Relaxed structures from a DFT study of Cr on Ga's site at the threading screw (c-type) dislocation in GaN (P63mc)

They can include metastable forms and reference structures, such as a clean host or a free molecule. Learned potentials proposed many of the starting structures, and made any amorphous part.

The defect in the dipole's cell (CrGa335N336, charge -1, net moment 4 μB), relaxed in r2SCAN:
672
Lattice="17.5781 -19.2567 2.5678 20.6375 19.2567 -2.5087 0 0 10.3674" pbc="T T T"
N 15.378 13.301 -1.395
N 16.966 10.535 -1.337
N 23.313 10.559 -1.3
N 24.894 13.327 -1.292
N 20.138 10.552 -1.24
N 18.544 13.314 -1.192
N 21.72 13.323 -1.162
N 20.113 16.084 -0.956
N 23.29 16.093 -0.995
Ga 13.75 8.701 -0.914
Ga 26.527 8.718 -0.884
Ga 15.345 11.456 -0.8
Ga 15.344 5.951 -0.653
Ga 24.937 5.972 -0.664
Ga 16.941 8.705 -0.679
Ga 23.335 8.721 -0.66
Ga 24.927 11.472 -0.73
Ga 20.137 8.717 -0.592
Ga 18.535 11.462 -0.619
Ga 21.732 11.468 -0.596
Ga 16.931 14.214 -0.58
Ga 18.542 5.965 -0.5
Ga 21.736 5.977 -0.499
Ga 20.125 14.214 -0.465
Ga 23.32 14.221 -0.512
N 4.248 3.24 -0.256
Ga 16.95 3.214 -0.318
Ga 20.138 3.226 -0.263
Ga 23.314 3.24 -0.32
Ga 18.51 16.961 -0.255
Ga 21.699 16.966 -0.233
Ga 12.196 0.462 0.024
Ga 15.383 0.468 -0.001
Ga 18.566 0.472 0.016
Ga 21.734 0.483 0.031
Ga 24.874 0.508 0.019
N 32.796 3.219 -0.04
N 7.493 3.229 0.058
N 9.261 0.388 0.235
Ga 2.628 2.288 0.223
Ga 17.008 -2.283 0.33
Ga 5.825 2.286 0.35
Ga 34.437 2.267 0.347
Ga 23.383 -2.266 0.396
N 28.243 -3.176 0.491
Ga 13.825 -2.283 0.485
N 9.051 5.95 0.503
N 31.218 5.973 0.468
Ga 26.55 -2.249 0.633
Ga 31.179 2.301 0.568
N 29.439 3.239 0.651
N 10.619 8.704 0.698
N 29.652 8.735 0.733
Ga 24.977 -5.022 0.792
N 8.946 -3.146 0.776
N 10.736 3.214 0.81
Ga 32.857 5.021 0.818
N 7.428 -5.926 0.919
Ga 12.243 -5.024 0.908
Ga 10.633 -2.245 0.939
Ga 9.048 2.384 0.873
Ga 7.392 5.031 0.872
N 28.039 5.982 0.929
N 12.22 5.945 0.975
N 13.791 8.697 1.042
Ga 10.649 -7.773 1.139
Ga 26.568 -7.782 1.084
N 31.375 -3.165 1.137
N 26.479 8.738 1.072
Ga 28.15 -4.998 1.19
Ga 8.985 7.779 1.151
N 15.39 11.44 1.153
N 24.897 11.499 1.225
N 5.811 -3.165 1.314
Ga 29.681 5.028 1.3
N 15.37 5.921 1.304
N 24.895 5.959 1.293
N 16.963 8.688 1.275
N 23.311 8.722 1.294
N 18.552 11.465 1.335
Ga 29.739 -7.787 1.447
Ga 9.061 -4.987 1.362
N 13.797 3.138 1.444
N 26.448 3.182 1.38
Ga 10.581 5.024 1.393
N 20.137 8.708 1.362
N 21.724 11.481 1.358
N 16.976 14.226 1.374
N 23.307 14.253 1.443
Ga 7.477 -7.775 1.498
N 34.515 -3.169 1.506
Ga 29.728 -2.195 1.529
N 18.549 5.934 1.455
N 21.726 5.949 1.456
Ga 12.162 7.788 1.539
Ga 28.109 7.803 1.545
N 20.137 14.237 1.489
N 16.968 3.167 1.64
N 23.315 3.185 1.638
Ga 13.755 10.538 1.647
Ga 31.325 -5.029 1.678
N 7.16 -0.373 1.662
N 28.23 0.353 1.739
N 20.145 3.18 1.693
Ga 26.521 10.565 1.718
N 18.547 16.995 1.699
N 21.712 17.002 1.722
Ga 5.875 -5.034 1.783
N 1.019 -0.409 1.843
N 4.161 -0.391 1.801
N 32.867 -0.37 1.836
Ga 28.099 2.304 1.841
Ga 26.524 5.057 1.832
Ga 15.346 7.784 1.843
Ga 15.368 13.259 1.836
Ga 7.394 -2.255 1.888
N 36.061 -0.409 1.901
Ga 13.75 5.028 1.873
Ga 24.93 7.809 1.856
Ga 16.95 10.528 1.893
Ga 23.333 10.559 1.93
Ga 24.927 13.317 1.936
N 12.249 0.29 1.98
N 15.411 0.396 1.955
N 18.586 0.419 1.972
N 21.77 0.426 1.99
N 24.97 0.418 1.985
Ga 18.544 7.792 2.003
Ga 21.738 7.805 2.009
Ga 20.139 10.548 1.99
Ga 18.54 13.289 2.036
Ga 32.895 -2.283 2.132
N 29.531 -0.279 2.061
Ga 12.229 2.219 2.058
Ga 16.949 5.043 2.105
Ga 23.337 5.06 2.1
Ga 21.731 13.302 2.067
N 18.608 -16.022 2.239
Ga 4.245 -2.28 2.184
N 2.618 2.352 2.179
Ga 20.145 5.052 2.174
Ga 23.319 16.057 2.232
N 15.392 -16.028 2.281
N 17.016 -2.335 2.285
N 20.207 -2.325 2.272
Ga 8.803 0.342 2.308
Ga 15.379 2.289 2.325
Ga 24.93 2.32 2.314
N 34.442 2.347 2.306
N 5.803 2.379 2.299
Ga 20.123 16.044 2.272
N 13.836 -2.36 2.437
N 23.411 -2.322 2.356
Ga 18.561 2.301 2.409
Ga 21.747 2.31 2.415
N 17 -13.289 2.49
N 20.212 -13.284 2.504
N 18.614 -5.07 2.489
N 21.812 -5.063 2.541
N 13.787 -13.288 2.632
N 18.609 -10.548 2.601
N 17.011 -7.811 2.629
N 20.213 -7.806 2.618
N 15.419 -5.078 2.586
N 26.644 -2.343 2.612
Ga 2.596 0.462 2.581
Ga 5.713 0.473 2.581
Ga 31.348 0.57 2.629
N 31.214 2.451 2.557
N 23.425 -13.29 2.689
N 15.403 -10.551 2.676
N 21.815 -10.546 2.683
N 25.009 -5.052 2.748
Ga 17.005 -0.452 2.708
Ga 20.183 -0.444 2.716
Ga 23.374 -0.43 2.749
Ga 34.469 0.448 2.659
Ga 37.647 0.455 2.65
Ga 17.006 -16.972 2.783
N 13.813 -7.813 2.793
N 23.414 -7.801 2.759
Ga 13.844 -0.459 2.757
Ga 26.583 -0.424 2.773
N 8.962 2.269 2.828
N 7.421 5.059 2.825
N 32.847 5.094 2.773
N 25.016 -10.551 2.918
N 12.2 -10.534 2.903
N 12.232 -5.09 2.861
N 10.678 -2.421 2.899
Ga 18.603 -14.222 3.048
N 26.602 -7.799 3.04
Ga 18.617 -3.2 2.985
Ga 21.805 -3.188 3.025
Ga 4.199 3.212 2.97
Ga 15.409 -14.228 3.104
Ga 21.791 -14.22 3.142
N 10.609 -7.769 3.096
N 28.202 -5.064 3.149
Ga 15.444 -3.21 3.071
Ga 10.715 -0.535 3.108
N 9.031 7.766 3.109
Ga 17.013 -11.473 3.228
Ga 20.2 -11.466 3.235
Ga 17.028 -5.961 3.206
Ga 20.21 -5.951 3.187
Ga 25.003 -3.166 3.203
Ga 32.864 3.208 3.168
Ga 15.429 -8.721 3.338
Ga 18.613 -8.713 3.255
Ga 21.797 -8.707 3.324
Ga 23.392 -5.941 3.318
N 9.009 -4.991 3.323
Ga 7.375 3.179 3.27
N 29.626 5.061 3.261
Ga 13.824 -11.473 3.375
Ga 23.384 -11.467 3.402
N 29.785 -7.799 3.404
Ga 13.853 -5.975 3.384
Ga 12.301 -3.241 3.366
N 10.626 4.971 3.355
Ga 24.975 -8.71 3.541
N 7.431 -7.753 3.456
N 29.929 -2.482 3.474
N 12.204 7.752 3.498
N 28.065 7.801 3.505
Ga 12.238 -8.707 3.566
Ga 26.559 -5.949 3.611
N 31.416 -5.089 3.627
N 13.79 10.528 3.604
Ga 10.646 -11.471 3.674
Ga 10.654 -5.936 3.726
N 5.843 -4.98 3.742
Ga 28.192 -3.229 3.713
Ga 8.978 5.926 3.727
Ga 31.285 5.949 3.686
N 26.486 10.566 3.674
N 7.428 -2.172 3.847
N 27.945 2.248 3.798
N 13.795 4.986 3.831
N 26.464 5.042 3.791
N 15.376 7.764 3.799
N 24.895 7.802 3.811
N 16.966 10.534 3.846
N 15.38 13.298 3.788
Ga 9.062 -8.698 3.899
Ga 28.15 -8.712 3.871
Ga 29.613 3.233 3.851
Ga 10.572 8.701 3.925
N 20.139 10.552 3.943
N 23.312 10.562 3.884
N 24.894 13.329 3.892
Ga 29.748 -5.965 4.033
Ga 9.078 -3.167 3.981
N 12.241 2.177 4.003
Ga 10.565 3.138 4.003
N 18.553 7.779 3.956
N 21.725 7.795 3.963
Ga 29.702 8.718 3.962
N 18.546 13.311 3.991
N 21.721 13.323 4.022
Ga 7.476 -5.933 4.146
N 32.986 -2.264 4.08
N 4.253 -2.233 4.14
Ga 29.733 -0.689 4.114
N 16.966 5.013 4.06
N 20.14 5.028 4.128
N 23.306 5.04 4.054
Ga 12.153 5.933 4.202
Ga 28.111 5.974 4.171
N 20.115 16.083 4.228
N 23.29 16.093 4.189
N 15.382 2.248 4.279
N 24.875 2.287 4.267
Ga 13.749 8.7 4.27
Ga 26.523 8.726 4.302
Ga 31.39 -3.301 4.386
N 18.558 2.266 4.363
N 21.727 2.276 4.368
Ga 15.346 11.454 4.383
Ga 5.893 -3.177 4.538
N 2.644 0.502 4.534
N 5.848 0.535 4.514
Ga 15.344 5.951 4.531
Ga 24.929 5.982 4.523
Ga 16.942 8.703 4.504
Ga 23.333 8.725 4.524
Ga 24.926 11.474 4.454
N 31.323 0.433 4.584
N 34.499 0.487 4.611
N 37.674 0.493 4.604
Ga 26.52 3.249 4.6
Ga 20.137 8.717 4.592
Ga 18.536 11.46 4.565
Ga 21.732 11.469 4.588
Ga 16.933 14.209 4.604
N 17.004 -16.915 4.74
Ga 34.519 -3.225 4.731
N 13.777 -0.507 4.713
N 16.977 -0.489 4.663
N 20.159 -0.481 4.67
N 23.318 -0.477 4.702
N 26.412 -0.474 4.732
Ga 13.742 3.2 4.666
Ga 18.542 5.964 4.684
Ga 21.736 5.977 4.685
Ga 20.125 14.213 4.719
Ga 23.32 14.221 4.672
N 18.602 -3.225 4.94
Ga 7.505 -0.405 4.901
Ga 28.023 0.534 4.939
N 4.25 3.241 4.928
Ga 16.953 3.214 4.866
Ga 20.145 3.226 4.921
Ga 23.328 3.244 4.865
Ga 18.511 16.959 4.929
N 18.604 -14.174 5.003
N 15.394 -3.23 5.027
N 21.808 -3.221 4.982
Ga 32.89 -0.495 5.048
Ga 4.255 -0.45 5.034
Ga 21.7 16.965 4.951
N 15.405 -14.177 5.06
N 21.801 -14.167 5.096
N 20.214 -5.962 5.141
Ga 1.052 -0.46 5.071
Ga 36.081 -0.47 5.128
N 10.464 -0.405 5.089
N 32.834 3.227 5.117
N 17.008 -11.44 5.182
N 20.21 -11.437 5.189
N 18.612 -8.702 5.208
N 17.008 -5.965 5.16
N 25.021 -3.213 5.164
Ga 12.197 0.462 5.208
Ga 15.385 0.468 5.183
Ga 18.57 0.471 5.2
Ga 21.742 0.484 5.216
Ga 24.889 0.517 5.2
N 7.495 3.23 5.241
N 13.806 -11.437 5.33
N 15.407 -8.702 5.292
N 21.817 -8.703 5.278
N 13.798 -5.96 5.34
N 23.422 -5.962 5.274
N 12.168 -3.205 5.33
N 23.411 -11.449 5.356
N 9.262 0.388 5.419
Ga 2.631 2.288 5.407
Ga 15.409 -16.058 5.506
Ga 18.597 -16.05 5.466
N 12.2 -8.696 5.523
N 25.017 -8.717 5.497
Ga 17.009 -2.283 5.514
Ga 20.198 -2.277 5.5
Ga 5.826 2.286 5.534
Ga 34.458 2.269 5.531
N 10.607 -11.452 5.63
N 26.62 -5.958 5.57
Ga 23.387 -2.26 5.582
N 31.234 5.972 5.641
Ga 17.008 -13.303 5.718
Ga 20.192 -13.296 5.733
N 10.591 -5.933 5.686
Ga 18.613 -5.033 5.719
N 28.247 -3.174 5.671
Ga 13.825 -2.283 5.669
N 9.051 5.95 5.687
Ga 18.606 -10.544 5.831
N 28.198 -8.728 5.829
Ga 20.205 -7.786 5.848
Ga 15.427 -5.037 5.816
Ga 21.801 -5.026 5.77
Ga 26.569 -2.223 5.814
Ga 31.275 2.246 5.751
N 29.601 3.222 5.775
Ga 13.826 -13.301 5.86
Ga 23.375 -13.302 5.915
Ga 15.422 -10.547 5.906
Ga 21.793 -10.542 5.912
N 9.019 -8.696 5.856
Ga 17.019 -7.791 5.859
N 10.619 8.704 5.882
N 29.656 8.73 5.918
Ga 13.833 -7.791 6.023
Ga 23.392 -7.783 5.987
N 29.791 -5.955 5.99
Ga 24.983 -5.011 5.975
N 8.947 -3.145 5.96
N 10.737 3.214 5.994
Ga 32.869 5.015 6.002
Ga 24.978 -10.552 6.145
Ga 12.237 -10.544 6.13
N 7.429 -5.924 6.103
Ga 12.243 -5.024 6.092
Ga 10.633 -2.245 6.123
Ga 9.049 2.384 6.056
Ga 7.392 5.031 6.055
N 28.069 5.959 6.123
N 12.22 5.945 6.159
N 13.792 8.697 6.226
Ga 10.649 -7.772 6.323
Ga 26.568 -7.78 6.267
N 31.382 -3.172 6.318
Ga 8.985 7.78 6.335
N 26.487 8.729 6.257
N 15.391 11.439 6.337
Ga 28.15 -4.996 6.375
N 24.9 11.495 6.409
Ga 9.062 -4.986 6.546
N 5.812 -3.164 6.497
Ga 29.726 5.001 6.514
N 15.371 5.921 6.488
N 24.91 5.947 6.479
N 16.964 8.687 6.459
N 20.139 8.706 6.546
N 23.317 8.718 6.479
N 18.553 11.464 6.519
N 21.726 11.479 6.542
Ga 29.739 -7.787 6.631
N 13.799 3.138 6.627
N 26.524 3.156 6.561
Ga 10.581 5.024 6.576
N 18.552 5.933 6.639
N 21.732 5.946 6.64
N 16.976 14.226 6.559
N 23.308 14.252 6.627
Ga 7.477 -7.773 6.682
N 34.521 -3.176 6.688
Ga 29.734 -2.207 6.711
Ga 12.163 7.788 6.723
Ga 28.118 7.79 6.735
N 20.137 14.237 6.673
N 7.161 -0.372 6.846
N 16.971 3.166 6.823
N 23.339 3.18 6.82
Ga 13.755 10.538 6.831
Ga 31.327 -5.033 6.863
N 28.262 0.369 6.903
N 20.154 3.179 6.877
Ga 26.524 10.559 6.902
N 18.545 16.995 6.883
N 21.711 17.002 6.906
Ga 5.875 -5.033 6.967
N 1.021 -0.409 7.027
N 4.162 -0.391 6.985
N 32.882 -0.394 7.016
Ga 26.544 5.04 7.019
Ga 15.346 7.784 7.027
Ga 24.937 7.802 7.041
Ga 15.368 13.258 7.02
Ga 7.395 -2.254 7.072
N 36.066 -0.412 7.086
N 15.413 0.396 7.139
Ga 28.174 2.303 7.118
Ga 13.751 5.028 7.057
Ga 16.95 10.528 7.077
Ga 23.335 10.556 7.114
Ga 24.927 13.315 7.12
N 29.539 -0.295 7.233
N 12.25 0.29 7.163
N 18.588 0.419 7.156
N 21.776 0.425 7.173
N 24.98 0.41 7.163
Ga 12.229 2.219 7.242
Ga 18.546 7.791 7.187
Ga 21.741 7.803 7.193
Ga 20.14 10.547 7.174
Ga 18.54 13.289 7.22
Ga 32.902 -2.296 7.317
Ga 16.95 5.042 7.289
Ga 23.345 5.056 7.286
Ga 21.732 13.302 7.25
N 18.614 -16.022 7.422
Ga 4.246 -2.28 7.368
N 2.62 2.351 7.363
Ga 20.149 5.051 7.358
Ga 23.318 16.057 7.416
N 15.406 -16.025 7.462
N 17.017 -2.335 7.469
N 20.209 -2.325 7.456
N 23.414 -2.322 7.541
Ga 8.803 0.342 7.492
Ga 15.381 2.289 7.508
Ga 24.959 2.31 7.498
N 34.456 2.344 7.49
N 5.804 2.379 7.483
Ga 20.122 16.044 7.455
N 13.836 -2.36 7.621
Ga 18.566 2.301 7.592
Ga 21.758 2.309 7.598
N 17.005 -13.287 7.673
N 20.214 -13.283 7.687
N 18.614 -5.069 7.673
N 21.813 -5.062 7.724
N 31.287 2.392 7.681
N 13.796 -13.286 7.816
N 18.61 -10.547 7.785
N 17.012 -7.811 7.813
N 20.214 -7.805 7.802
N 15.42 -5.078 7.77
N 26.653 -2.33 7.789
Ga 34.47 0.446 7.838
Ga 2.597 0.462 7.765
Ga 5.714 0.473 7.765
Ga 31.36 0.539 7.816
Ga 37.648 0.454 7.834
N 23.425 -13.289 7.873
N 15.405 -10.549 7.859
N 21.816 -10.545 7.866
N 23.414 -7.8 7.942
N 25.012 -5.048 7.93
Ga 13.845 -0.459 7.941
Ga 17.007 -0.452 7.891
Ga 20.187 -0.443 7.899
Ga 23.38 -0.429 7.934
Ga 17.014 -16.972 7.968
N 13.814 -7.813 7.976
N 12.232 -5.09 8.045
Ga 26.599 -0.404 7.968
N 8.963 2.269 8.012
N 7.422 5.059 8.009
N 32.855 5.083 7.959
N 25.016 -10.551 8.101
N 12.202 -10.533 8.085
N 10.678 -2.421 8.083
Ga 18.606 -14.221 8.232
N 26.602 -7.799 8.224
Ga 18.618 -3.2 8.169
Ga 21.807 -3.187 8.209
Ga 4.2 3.212 8.154
Ga 15.415 -14.227 8.289
Ga 21.792 -14.22 8.326
N 10.609 -7.771 8.28
N 28.2 -5.063 8.333
Ga 15.444 -3.209 8.254
Ga 10.715 -0.536 8.292
N 9.031 7.766 8.293
Ga 17.015 -11.472 8.412
Ga 20.201 -11.465 8.419
Ga 18.614 -8.712 8.438
Ga 17.028 -5.96 8.389
Ga 20.21 -5.95 8.37
Ga 25.011 -3.159 8.384
Ga 32.855 3.194 8.357
Ga 15.43 -8.721 8.522
Ga 21.798 -8.706 8.507
Ga 23.394 -5.939 8.5
N 9.009 -4.992 8.507
Ga 12.301 -3.241 8.55
Ga 7.376 3.179 8.453
N 10.626 4.971 8.538
N 29.667 5.056 8.457
Ga 13.826 -11.472 8.559
Ga 23.384 -11.467 8.585
N 7.433 -7.755 8.639
N 29.785 -7.8 8.588
Ga 13.853 -5.974 8.567
Ga 24.975 -8.71 8.724
N 29.93 -2.497 8.651
N 12.204 7.752 8.681
N 28.066 7.79 8.69
Ga 12.239 -8.707 8.75
Ga 26.558 -5.949 8.795
N 31.417 -5.092 8.812
N 13.79 10.528 8.787
Ga 10.652 -11.475 8.86
Ga 10.654 -5.937 8.91
N 5.844 -4.981 8.926
Ga 28.191 -3.227 8.897
Ga 8.978 5.926 8.911
Ga 31.286 5.946 8.87
N 26.487 10.562 8.858
N 7.427 -2.172 9.031
Cr 29.644 3.099 9.025
N 13.795 4.986 9.014
N 26.469 5.016 8.973
N 15.376 7.764 8.983
N 24.898 7.794 8.995
Ga 9.063 -8.702 9.085
Ga 28.15 -8.712 9.055
N 27.856 2.104 9.084
N 18.553 7.78 9.14
N 21.725 7.795 9.146
Ga 10.572 8.701 9.109
Ga 29.703 8.71 9.141
Ga 29.747 -5.965 9.216
Ga 9.077 -3.168 9.165
N 12.241 2.177 9.187
Ga 10.564 3.138 9.186
N 16.965 5.013 9.243
N 23.305 5.038 9.238
Ga 7.476 -5.934 9.33
N 32.983 -2.266 9.267
N 4.253 -2.233 9.324
Ga 29.716 -0.704 9.29
N 20.138 5.029 9.311
Ga 28.136 5.94 9.334
N 24.841 2.27 9.446
Ga 12.153 5.933 9.386
N 15.38 2.248 9.462
N 18.553 2.266 9.545
Ga 31.388 -3.303 9.571
N 21.714 2.274 9.55
Ga 5.893 -3.178 9.722
N 2.642 0.501 9.718
N 5.847 0.534 9.698
N 16.975 -0.489 9.846
N 31.291 0.415 9.778
N 34.487 0.486 9.794
N 37.668 0.493 9.789
Ga 13.741 3.201 9.849
Ga 26.498 3.219 9.794
N 17.01 -16.916 9.925
Ga 34.516 -3.224 9.916
N 13.775 -0.507 9.897
N 20.153 -0.483 9.853
N 23.303 -0.484 9.886
N 26.364 -0.536 9.934
N 18.599 -3.226 10.124
Ga 7.504 -0.405 10.084
Ga 27.978 0.453 10.149
N 15.41 -14.178 10.244
N 18.606 -14.174 10.187
N 15.393 -3.23 10.211
N 21.802 -3.225 10.166
Ga 32.874 -0.488 10.233
Ga 4.253 -0.45 10.218
N 21.802 -14.167 10.28
N 17.007 -5.965 10.343
N 20.212 -5.964 10.325
N 25.007 -3.234 10.345
Ga 1.049 -0.459 10.255
Ga 36.073 -0.469 10.31
N 10.464 -0.405 10.273
N 17.009 -11.441 10.366
N 20.21 -11.438 10.372
N 18.611 -8.702 10.392
N 13.809 -11.439 10.514
N 23.412 -11.449 10.54
N 15.407 -8.702 10.476
N 21.815 -8.706 10.462
N 13.798 -5.959 10.524
N 23.417 -5.969 10.457
N 12.167 -3.205 10.513
Ga 15.412 -16.06 10.69
Ga 18.599 -16.05 10.65
N 12.203 -8.693 10.706
N 25.016 -8.719 10.681
Ga 20.195 -2.278 10.683
N 10.619 -11.446 10.815
N 26.619 -5.961 10.755
Ga 17.009 -13.303 10.902
Ga 20.193 -13.296 10.916
N 10.59 -5.933 10.869
Ga 18.612 -5.034 10.903
Ga 13.828 -13.304 11.041
Ga 18.607 -10.545 11.015
N 9.019 -8.699 11.041
N 28.198 -8.729 11.013
Ga 17.019 -7.791 11.043
Ga 20.205 -7.787 11.032
Ga 15.427 -5.037 11
Ga 21.799 -5.029 10.953
Ga 23.376 -13.302 11.099
Ga 15.423 -10.548 11.089
Ga 21.792 -10.543 11.095
Ga 13.834 -7.789 11.206
Ga 23.39 -7.787 11.171
N 29.791 -5.955 11.173
Ga 24.978 -10.553 11.329
Ga 12.241 -10.541 11.313
